Relaxed structures: P4/nmm HfSiS(001) on P63/mmc C(0001)

5 cells of HfSiS(001) on 12 of C(0001), with [110] along [11-20]; the film is strained by +2.7% and −1.2% in the plane and −0.3% along its normal. The learned potential PET-MAD placed the film on the substrate, for up to three pairs of terminations. DFT then relaxed up to 6 Å on each side of the interface, with the rest of the substrate held and the rest of the film rigid, and the same atoms of each slab alone.

The interface (96 C, 20 Hf, 20 S and 20 Si atoms), relaxed in r2SCAN+rVV10:
156
Lattice="4.912 0 0 -2.456 12.7617 0 0 0 43.2" pbc="T T F"
C -0.019 1.413 7.574
C 2.437 1.413 7.574
C 1.209 2.122 7.574
C 3.665 2.122 7.574
C 1.209 3.541 7.574
C 3.665 3.541 7.574
C -0.019 4.249 7.574
C 2.437 4.249 7.574
C -0.019 5.668 7.574
C 2.437 5.668 7.574
C 1.209 6.376 7.574
C 3.665 6.376 7.574
C -1.247 7.794 7.574
C 1.209 7.794 7.574
C -0.019 8.503 7.574
C 2.437 8.503 7.574
C -0.019 9.921 7.574
C 2.437 9.921 7.574
C -1.247 10.63 7.574
C 1.209 10.63 7.574
C -1.247 12.048 7.574
C 1.209 12.048 7.574
C -0.019 12.757 7.574
C 2.437 12.757 7.574
C 1.222 0.707 11.077
C 3.678 0.707 11.077
C 1.222 2.125 11.077
C 3.678 2.125 11.077
C -0.006 2.834 11.077
C 2.45 2.834 11.077
C -0.006 4.252 11.077
C 2.45 4.252 11.077
C 1.222 4.961 11.077
C 3.678 4.961 11.077
C 1.222 6.379 11.077
C 3.678 6.379 11.077
C -0.006 7.088 11.077
C 2.45 7.088 11.077
C -0.006 8.506 11.077
C 2.45 8.506 11.077
C -1.234 9.214 11.077
C 1.222 9.214 11.077
C -1.234 10.633 11.077
C 1.222 10.633 11.077
C -0.006 11.341 11.077
C 2.45 11.341 11.077
C -0.006 12.76 11.077
C 2.45 12.76 11.077
C 0.06 1.393 14.463
C 2.517 1.391 14.461
C 1.288 2.099 14.462
C 3.744 2.1 14.462
C 1.288 3.519 14.463
C 3.744 3.521 14.463
C 0.06 4.227 14.464
C 2.515 4.227 14.466
C 0.061 5.647 14.468
C 2.517 5.647 14.468
C -1.167 6.352 14.468
C 1.288 6.352 14.466
C -1.168 7.772 14.468
C 1.29 7.773 14.467
C 0.06 8.479 14.468
C 2.517 8.482 14.469
C 0.061 9.9 14.465
C 2.516 9.902 14.467
C -1.167 10.607 14.463
C 1.288 10.607 14.464
C -1.167 12.028 14.463
C 1.288 12.027 14.463
C -2.397 12.734 14.465
C 0.06 12.733 14.461
C 0.013 0.061 17.836
C 2.469 0.059 17.833
C 1.239 0.766 17.835
C 3.696 0.769 17.836
C 1.24 2.186 17.838
C 3.695 2.189 17.834
C 0.011 2.894 17.841
C 2.466 2.894 17.837
C 0.012 4.314 17.845
C 2.469 4.314 17.847
C 2.468 8.569 17.848
C -1.216 9.274 17.847
C -1.216 10.695 17.843
C 1.241 10.697 17.841
C 0.012 11.401 17.835
C 2.467 11.402 17.841
C 1.24 5.02 17.85
C 3.696 5.021 17.851
C -1.214 6.441 17.853
C 1.243 6.441 17.852
C 0.013 7.148 17.855
C 2.47 7.147 17.851
C 0.014 8.569 17.855
C 1.24 9.277 17.852
S 0.714 0.341 21.238
S 3.17 2.895 21.239
S 0.715 5.447 21.238
S 3.171 7.998 21.238
S 0.715 10.55 21.238
Hf 3.17 0.341 22.221
Hf 0.714 2.894 22.221
Hf 3.171 5.446 22.221
Hf 0.714 7.998 22.222
Hf -1.741 10.551 22.221
Si 1.942 1.617 24.346
Si 4.398 1.617 24.337
Si -0.514 4.17 24.347
Si 1.943 4.17 24.337
Si -0.514 6.722 24.337
Si 1.942 6.722 24.347
Si -0.514 9.274 24.347
Si 1.943 9.274 24.337
Si -0.514 11.827 24.337
Si 1.943 11.827 24.346
Hf 0.714 0.341 26.491
Hf 3.17 2.893 26.491
Hf 0.714 5.446 26.491
Hf 3.17 7.998 26.491
Hf 0.714 10.55 26.491
S 3.17 0.341 27.373
S 0.714 2.893 27.373
S 3.17 5.446 27.373
S 0.714 7.998 27.373
S -1.742 10.55 27.373
S 0.716 0.34 29.299
S 3.172 2.892 29.299
S 0.716 5.444 29.299
S 3.172 7.997 29.299
S 0.716 10.549 29.299
Hf 3.172 0.339 30.183
Hf 0.716 2.891 30.183
Hf 3.172 5.444 30.183
Hf 0.716 7.996 30.183
Hf -1.74 10.549 30.183
Si 1.943 1.616 32.304
Si 4.399 1.618 32.304
Si -0.513 4.169 32.304
Si 1.943 4.17 32.304
Si -0.513 6.723 32.304
Si 1.943 6.721 32.304
Si -0.513 9.273 32.304
Si 1.943 9.275 32.304
Si -0.513 11.827 32.304
Si 1.943 11.826 32.304
Hf 0.715 0.341 34.417
Hf 3.171 2.893 34.417
Hf 0.715 5.446 34.417
Hf 3.171 7.998 34.417
Hf 0.715 10.55 34.417
S 3.17 0.341 35.387
S 0.714 2.893 35.387
S 3.17 5.446 35.387
S 0.714 7.998 35.387
S -1.742 10.55 35.387

The strained slab of P4/nmm HfSiS(001) alone (20 Hf, 20 S and 20 Si atoms), relaxed in r2SCAN+rVV10:
60
Lattice="4.912 0 0 -2.456 12.7617 0 0 0 28" pbc="T T F"
S 0.719 0.337 6.903
S 3.175 2.889 6.903
S 0.719 5.441 6.903
S 3.175 7.994 6.903
S 0.719 10.546 6.903
Hf 3.175 0.337 7.889
Hf 0.719 2.889 7.889
Hf 3.175 5.441 7.889
Hf 0.719 7.994 7.889
Hf -1.737 10.546 7.889
Si 1.947 1.613 10.013
Si 4.403 1.613 10.003
Si -0.509 4.165 10.013
Si 1.947 4.165 10.003
Si -0.509 6.717 10.003
Si 1.947 6.718 10.013
Si -0.509 9.27 10.013
Si 1.947 9.27 10.003
Si -0.509 11.822 10.003
Si 1.947 11.822 10.013
Hf 0.719 0.336 12.155
Hf 3.175 2.889 12.155
Hf 0.719 5.441 12.155
Hf 3.175 7.994 12.155
Hf 0.719 10.546 12.155
S 3.175 0.336 13.037
S 0.719 2.889 13.037
S 3.175 5.441 13.037
S 0.719 7.993 13.037
S -1.737 10.546 13.037
S 0.72 0.335 14.963
S 3.176 2.888 14.963
S 0.72 5.44 14.963
S 3.176 7.992 14.963
S 0.72 10.544 14.963
Hf 3.176 0.334 15.846
Hf 0.72 2.887 15.846
Hf 3.176 5.439 15.846
Hf 0.72 7.991 15.846
Hf -1.736 10.544 15.846
Si 1.948 1.612 17.968
Si 4.403 1.613 17.968
Si -0.508 4.164 17.968
Si 1.947 4.166 17.968
Si -0.509 6.718 17.968
Si 1.948 6.716 17.968
Si -0.508 9.269 17.968
Si 1.947 9.27 17.968
Si -0.509 11.823 17.968
Si 1.948 11.821 17.968
Hf 0.719 0.336 20.081
Hf 3.175 2.889 20.081
Hf 0.719 5.441 20.081
Hf 3.175 7.993 20.081
Hf 0.719 10.546 20.081
S 3.174 0.336 21.051
S 0.718 2.889 21.051
S 3.174 5.441 21.051
S 0.718 7.993 21.051
S -1.738 10.546 21.051
